Relaxed crystal structures

CaNi3 (R-3m), relaxed in revTPSS:
{"group": "R-3m", "cell": {"a": 4.922, "c": 23.889}, "sites": [["Ca", "3a", 0, 0, 0], ["Ca", "6c", 0, 0, 0.1404], ["Ni", "3b", 0, 0, 0.5], ["Ni", "6c", 0, 0, 0.3324], ["Ni", "18h", 0.1656, 0.8344, 0.414]]}
